Relaxed structures: GaAs0.0625Sb0.9375/In0.5Ga0.5As on InP(110)

Each layer is strained to the substrate's lattice, and an alloy is one quasirandom cell.

A superlattice of the two layers (As34Ga48In16Sb30), relaxed in r2SCAN:
128
Lattice="8.3226 0 0 0 11.77 0 0 0 34.1249" pbc="T T T"
Ga 4.183 0.096 0.996
Sb 6.263 4.407 1.043
Ga 4.178 5.979 1.019
Ga 8.304 6.026 1.022
Ga 8.301 0.176 1.116
Sb 6.256 10.328 1.081
Sb 2.068 10.373 1.08
Sb 2.058 4.478 1.151
Sb 4.163 1.53 3.206
As 8.318 1.528 3.225
Sb 4.166 7.397 3.232
Ga 1.981 2.973 3.295
Ga 6.338 2.98 3.255
Sb 8.316 7.402 3.257
Ga 2.082 8.934 3.262
Ga 6.239 8.934 3.289
Ga 0.001 0.185 5.324
Ga 4.158 0.117 5.418
Sb 6.259 4.434 5.444
Ga 4.159 5.957 5.415
Sb 2.063 10.379 5.437
Sb 2.064 4.429 5.476
Ga 0.002 5.983 5.452
Sb 6.257 10.389 5.453
Sb 0.001 1.503 7.63
Sb 4.161 1.517 7.641
Sb 4.16 7.415 7.62
Sb 8.321 7.415 7.64
Ga 2.073 3.038 7.683
Ga 6.251 3.038 7.655
Ga 2.066 8.963 7.651
Ga 6.254 8.963 7.665
Ga 4.163 0.098 9.849
Ga 4.163 5.967 9.824
Ga 8.32 5.99 9.83
Ga 8.32 0.173 9.921
Sb 2.065 4.445 9.881
Sb 6.257 4.44 9.863
Sb 2.062 10.371 9.87
Sb 6.259 10.366 9.89
Sb 4.162 1.531 12.044
As 8.32 1.539 11.992
Sb -0.001 7.397 12.031
Sb 4.162 7.4 12.006
Ga 1.985 2.968 12.059
Ga 6.335 2.972 12.05
Ga 2.081 8.928 12.055
Ga 6.242 8.929 12.085
Ga 8.32 0.193 14.062
Ga 4.16 0.119 14.246
Ga 4.159 5.929 14.157
Ga 0.001 5.979 14.224
Sb 2.06 10.393 14.219
Sb 2.064 4.408 14.264
Sb 6.258 4.416 14.256
Sb 6.26 10.392 14.262
Sb 8.32 1.501 16.347
Sb 4.16 7.413 16.321
Sb 8.322 7.454 16.378
Ga 2.092 8.976 16.44
Sb 4.166 1.443 16.515
Ga 2.093 3.012 16.5
Ga 6.229 3.009 16.484
Ga 6.227 8.971 16.498
As 2.178 10.234 18.532
As 2.082 4.306 18.557
As 6.236 4.262 18.565
In 4.18 5.847 18.628
In 8.299 5.829 18.618
In 8.301 11.648 18.625
As 6.136 10.164 18.653
Ga 4.174 11.634 18.655
As 4.158 1.171 20.741
In 2.123 2.805 20.697
In 6.201 2.796 20.741
As 8.215 7.401 20.696
In 2.112 8.791 20.731
Ga 6.203 8.792 20.729
As 0.003 1.291 20.832
As 4.264 7.288 20.821
As 2.189 4.464 22.729
Ga 4.2 5.868 22.825
In 8.287 5.865 22.808
As 6.24 10.22 22.774
Ga 4.191 11.631 22.827
Ga 8.286 11.651 22.829
As 6.134 4.343 22.874
As 2.076 10.327 22.873
As 4.26 1.293 24.843
As 8.216 1.4 24.757
In 2.112 2.826 24.771
Ga 6.201 2.814 24.801
As 4.164 7.391 24.761
As 0.005 7.502 24.847
Ga 2.115 8.817 24.806
Ga 6.216 8.801 24.807
As 6.241 4.22 26.805
As 2.185 10.229 26.806
As 2.075 4.334 26.897
In 4.195 5.85 26.905
In 8.282 5.858 26.885
As 6.144 10.126 26.901
Ga 4.199 11.626 26.869
In 8.294 11.653 26.914
As 4.166 1.161 28.97
In 2.128 2.805 29.006
In 6.207 2.798 29.009
As 8.215 7.402 28.992
In 2.115 8.8 29.01
Ga 6.208 8.797 28.996
As 0.008 1.279 29.15
As 4.272 7.29 29.114
As 2.196 4.482 31.014
As 6.242 10.208 31.036
As 6.142 4.352 31.129
Ga 4.207 5.88 31.134
In 8.292 5.857 31.096
Ga 4.195 11.626 31.071
As 2.083 10.309 31.166
Ga 8.29 11.631 31.158
As 4.26 1.365 33.026
In 2.097 2.845 33.036
Ga 6.228 2.833 33.048
As 8.226 1.398 33.094
As 4.166 7.377 33.109
Ga 2.093 8.791 33.095
Ga 6.238 8.782 33.054
As 0.004 7.453 33.168
